Relaxed point defects in Sr2P7I (P213)

Each is one defect in a periodic cell, named by the atoms that it adds and removes. Nearby atoms may have rearranged, and its site needn't be the most stable one. Unless it was free, the lattice is the bulk crystal's, which may come from another functional.

One interstitial H atom (HI8P56Sr16, charge +1), relaxed in r2SCAN:
81
Lattice="10.0359 10.0359 0 10.0359 0 -10.0359 0 10.0359 -10.0359" pbc="T T T"
Sr 11.07 10.83 -19.185
P 9.432 8.97 -17.199
Sr 13.785 13.367 -16.587
P 12.162 10.627 -16.164
Sr 19.113 16.001 -16.019
P 16.144 17.167 -15.653
P 10.331 9.75 -15.373
P 15.376 15.341 -14.755
P 11.092 7.92 -14.472
I 11.033 14.038 -14.18
Sr 14.068 9.085 -14.074
Sr 14.096 19.08 -14.148
P 7.222 7.919 -13.986
P 17.207 14.451 -13.984
Sr 8.498 11.536 -13.49
P 7.931 6.083 -12.853
P 13.991 12.231 -12.949
P 14.46 16.116 -12.943
P 6.081 7.208 -12.154
P 5.6 11.071 -12.213
P 12.143 11.114 -12.236
P 15.647 11.108 -12.152
Sr 11.55 6.602 -11.599
Sr 11.563 16.51 -11.59
P 2.9 9.365 -11.181
P 12.91 9.459 -11.095
P 12.849 12.957 -11.12
I 9.035 9.029 -11.016
Sr 5.936 14.059 -10.991
Sr 15.99 14.111 -11.022
P 8.981 2.873 -10.597
P 8.93 12.903 -10.626
P 4.719 10.267 -10.395
P 14.739 10.352 -10.321
P 9.652 4.785 -9.816
P 9.686 14.739 -9.735
P 3.947 12.081 -9.475
P 13.971 12.191 -9.446
Sr 10.971 10.992 -9.081
I 13.983 5.921 -9.009
I 4.02 5.984 -9.031
P 7.815 12.115 -8.963
P 7.851 15.62 -8.961
P 7.858 2.145 -8.892
P 7.875 5.654 -8.943
Sr 6.509 8.53 -8.482
Sr 16.549 8.467 -8.502
P 10.61 3.803 -8.111
P 1.045 7.815 -7.928
P 11.043 7.821 -7.917
P 10.593 13.971 -7.909
P 7.117 3.983 -7.823
P 7.098 13.948 -7.831
H 10.957 4.882 -7.246
P 2.906 8.946 -7.223
P 12.901 8.927 -7.228
P 9.403 8.975 -7.138
P 8.945 12.834 -7.123
P 8.928 2.867 -7.049
Sr 3.43 3.473 -6.527
P 2.182 7.125 -6.089
P 12.182 7.108 -6.07
P 12.147 10.605 -6.111
I 6.008 0.996 -6.045
I 6.059 10.965 -5.974
Sr 8.968 6.07 -5.87
P 6.021 7.146 -5.581
P 10.316 9.74 -5.315
P 5.266 5.305 -4.697
P 11.074 7.91 -4.409
I 0.98 4.031 -3.999
P 7.101 4.407 -3.934
P 7.158 7.918 -3.918
Sr 8.517 11.558 -3.465
P 3.929 2.161 -2.934
P 4.38 6.07 -2.864
P 7.876 6.063 -2.796
P 2.104 1.009 -2.237
P 6.041 7.189 -2.08
P 2.803 2.841 -1.082
I 8.997 9.041 -0.993

One interstitial H atom (HI8P56Sr16, charge -1), loosely relaxed in r2SCAN:
81
Lattice="10.0359 10.0359 0 10.0359 0 -10.0359 0 10.0359 -10.0359" pbc="T T T"
Sr 11.003 10.951 -19.139
P 9.427 8.967 -17.169
Sr 13.514 13.549 -16.611
P 12.162 10.629 -16.129
Sr 19.13 15.982 -16.028
P 16.177 17.142 -15.623
P 10.337 9.739 -15.345
P 15.373 15.326 -14.744
P 11.105 7.905 -14.454
Sr 14.141 19.115 -14.171
Sr 14.108 9.064 -14.121
I 11.064 14.074 -14.098
P 7.252 7.888 -13.964
P 17.209 14.425 -13.984
Sr 8.548 11.572 -13.461
P 14.011 12.236 -12.988
P 14.472 16.111 -12.927
P 7.944 6.04 -12.836
P 12.171 11.114 -12.262
P 5.622 11.101 -12.155
P 15.672 11.094 -12.225
P 6.104 7.182 -12.14
Sr 11.536 16.61 -11.689
Sr 11.58 6.573 -11.509
P 12.951 9.443 -11.161
I 9.057 9.04 -11.062
P 2.897 9.442 -11.137
P 12.879 12.937 -11.139
Sr 6.015 14.074 -10.984
Sr 16.008 14.065 -11.032
P 8.92 2.787 -10.64
P 9.03 12.9 -10.616
P 14.781 10.331 -10.391
P 4.725 10.313 -10.337
P 9.698 4.618 -9.781
P 9.774 14.752 -9.748
P 14.026 12.164 -9.486
P 3.964 12.139 -9.413
I 4.004 6.006 -9.062
I 14.11 6.03 -9.089
P 7.798 2.041 -8.953
P 7.866 5.54 -9.014
Sr 11.153 10.856 -8.966
P 7.88 12.143 -8.969
P 7.936 15.662 -8.989
Sr 6.572 8.495 -8.506
Sr 16.413 8.636 -8.291
H 10.109 6.467 -8.076
P 10.947 7.626 -8.082
P 10.611 3.867 -7.946
P 1.043 7.833 -7.92
P 7.163 13.999 -7.863
P 10.664 13.965 -7.923
P 7.113 3.901 -7.846
P 2.891 8.964 -7.22
P 9.432 8.998 -7.227
P 13.252 9.169 -7.193
P 8.949 2.786 -7.134
P 8.998 12.856 -7.139
Sr 3.477 3.499 -6.562
P 12.304 7.274 -6.389
P 2.185 7.127 -6.085
Sr 9.055 5.991 -5.989
P 12.297 10.71 -5.979
I 6.018 11.035 -6.048
I 6.129 1.1 -5.863
P 6.087 7.126 -5.626
P 10.421 9.737 -5.418
P 5.327 5.303 -4.709
P 11.203 7.861 -4.619
I 1.016 4.044 -3.983
P 7.228 7.921 -3.983
P 7.167 4.416 -3.948
Sr 8.561 11.506 -3.54
P 3.962 2.217 -2.875
P 4.447 6.085 -2.882
P 7.947 6.086 -2.84
P 2.134 1.093 -2.202
P 6.115 7.219 -2.13
P 2.844 2.912 -1.022
I 9.072 9.011 -1.05

One interstitial H atom (HI8P56Sr16, atomic moments summing to 0.5 μB), loosely relaxed in r2SCAN:
81
Lattice="10.0359 10.0359 0 10.0359 0 -10.0359 0 10.0359 -10.0359" pbc="T T T"
Sr 11.005 10.967 -19.131
P 9.447 8.962 -17.186
Sr 13.534 13.514 -16.608
P 12.176 10.622 -16.139
Sr 19.13 15.993 -16.027
P 16.154 17.172 -15.645
P 10.349 9.733 -15.36
P 15.368 15.344 -14.766
P 11.113 7.899 -14.47
Sr 14.11 9.064 -14.119
I 11.069 14.073 -14.098
Sr 14.175 19.115 -14.058
P 7.245 7.904 -13.983
P 17.198 14.441 -14.002
Sr 8.544 11.571 -13.493
P 14.002 12.227 -12.974
P 7.941 6.056 -12.861
P 14.473 16.11 -12.936
P 12.163 11.097 -12.263
P 15.661 11.093 -12.202
P 6.103 7.185 -12.147
P 5.638 11.109 -12.146
Sr 11.586 6.524 -11.611
Sr 11.567 16.58 -11.614
P 12.942 9.429 -11.151
P 2.907 9.435 -11.115
P 12.868 12.929 -11.131
I 9.056 8.993 -11.023
Sr 6 14.092 -10.987
Sr 16.009 14.068 -11.023
P 8.942 2.819 -10.646
P 8.996 12.902 -10.623
P 14.769 10.32 -10.372
P 4.731 10.33 -10.328
P 9.716 4.652 -9.788
P 9.76 14.739 -9.743
P 13.999 12.149 -9.471
P 3.951 12.158 -9.438
I 4.012 5.999 -9.062
I 14.058 6.031 -9.084
Sr 11.056 10.906 -9.07
P 7.823 2.066 -8.963
P 7.889 5.566 -9.008
P 7.857 12.136 -8.969
P 7.926 15.647 -8.978
Sr 6.544 8.484 -8.5
Sr 16.565 8.555 -8.438
H 10.219 6.577 -8.203
P 10.992 7.755 -7.996
P 7.124 3.919 -7.854
P 10.624 3.913 -7.945
P 1.065 7.828 -7.933
P 7.147 13.987 -7.852
P 10.649 13.958 -7.916
P 2.909 8.957 -7.227
P 9.405 9.016 -7.153
P 8.969 2.804 -7.142
P 13.251 9.103 -7.081
P 8.982 12.846 -7.137
Sr 3.498 3.514 -6.58
P 12.281 7.24 -6.266
P 2.199 7.12 -6.097
P 12.225 10.672 -6.064
Sr 9.055 5.978 -5.986
I 6.021 11.034 -6.045
I 6.102 1.071 -5.923
P 6.098 7.132 -5.623
P 10.383 9.715 -5.339
P 5.335 5.306 -4.719
P 11.184 7.873 -4.517
I 1.013 4.011 -4.014
P 7.169 4.415 -3.951
P 7.232 7.92 -3.971
Sr 8.509 11.534 -3.519
P 3.978 2.198 -2.9
P 4.449 6.082 -2.893
P 7.946 6.082 -2.833
P 2.137 1.06 -2.21
P 6.111 7.214 -2.125
P 2.835 2.9 -1.069
I 9.059 9.011 -1.019
